Relaxed structures: Rb2Cu2SSe

In Rb2Cu2SSe, every S atom was replaced by O or Te. Each began in the structure of Rb2Cu2SSe, and the atoms and the lattice relaxed within its symmetry.

Rb2Cu2SSe (Amm2), relaxed in LDA (VASP):
{"group": "Amm2", "cell": {"a": 4.894, "b": 4.912, "c": 14.399}, "sites": [["Cu", "4c", 0.251, 0, 0.3626], ["Rb", "2a", 0, 0, 0.0021], ["Rb", "2b", 0.5, 0, 0.7084], ["S", "2b", 0.5, 0, 0.4831], ["Se", "2a", 0, 0, 0.2321]]}

Rb2Cu2SSe (Amm2), relaxed in r2SCAN+D3(BJ) (our DFT code):
{"group": "Amm2", "cell": {"a": 4.97, "b": 4.995, "c": 14.713}, "sites": [["Cu", "4c", 0.2512, 0, 0.3624], ["Rb", "2a", 0, 0, 0.0033], ["Rb", "2b", 0.5, 0, 0.7074], ["S", "2b", 0.5, 0, 0.4815], ["Se", "2a", 0, 0, 0.2338]]}

Rb2Cu2OSe (Amm2), unstable to distortion according to a learned potential, relaxed in PBEsol (our DFT code):
{"group": "Amm2", "cell": {"a": 4.964, "b": 5.096, "c": 13.233}, "sites": [["Cu", "4c", 0.2584, 0, 0.3769], ["O", "2b", 0.5, 0, 0.4803], ["Rb", "2a", 0, 0, 0.9919], ["Rb", "2b", 0.5, 0, 0.6873], ["Se", "2a", 0, 0, 0.2377]]}

Rb2Cu2OSe (Amm2), unstable to distortion according to a learned potential, relaxed in LDA (VASP):
{"group": "Amm2", "cell": {"a": 4.859, "b": 4.895, "c": 13.152}, "sites": [["Cu", "4c", 0.2573, 0, 0.3766], ["O", "2b", 0.5, 0, 0.4812], ["Rb", "2a", 0, 0, 0.9941], ["Rb", "2b", 0.5, 0, 0.6861], ["Se", "2a", 0, 0, 0.2364]]}

Rb2Cu2OSe (Amm2), unstable to distortion according to a learned potential, relaxed in r2SCAN+D3(BJ) (our DFT code):
{"group": "Amm2", "cell": {"a": 4.926, "b": 4.977, "c": 13.434}, "sites": [["Cu", "4c", 0.2583, 0, 0.3762], ["O", "2b", 0.5, 0, 0.4793], ["Rb", "2a", 0, 0, 0.9955], ["Rb", "2b", 0.5, 0, 0.6857], ["Se", "2a", 0, 0, 0.238]]}

Rb2Cu2TeSe (Amm2), relaxed in PBEsol (our DFT code):
{"group": "Amm2", "cell": {"a": 5.058, "b": 5.313, "c": 15.395}, "sites": [["Cu", "4c", 0.2488, 0, 0.3524], ["Rb", "2a", 0, 0, 0.0053], ["Rb", "2b", 0.5, 0, 0.7232], ["Se", "2a", 0, 0, 0.2304], ["Te", "2b", 0.5, 0, 0.4872]]}

Rb2Cu2TeSe (Amm2), relaxed in LDA (VASP):
{"group": "Amm2", "cell": {"a": 4.977, "b": 5.179, "c": 15.088}, "sites": [["Cu", "4c", 0.2489, 0, 0.3523], ["Rb", "2a", 0, 0, 0.0054], ["Rb", "2b", 0.5, 0, 0.7236], ["Se", "2a", 0, 0, 0.2282], ["Te", "2b", 0.5, 0, 0.4892]]}

Rb2Cu2TeSe (Amm2), relaxed in r2SCAN+D3(BJ) (our DFT code):
{"group": "Amm2", "cell": {"a": 5.069, "b": 5.275, "c": 15.413}, "sites": [["Cu", "4c", 0.2485, 0, 0.3524], ["Rb", "2a", 0, 0, 0.0064], ["Rb", "2b", 0.5, 0, 0.7224], ["Se", "2a", 0, 0, 0.2299], ["Te", "2b", 0.5, 0, 0.4874]]}
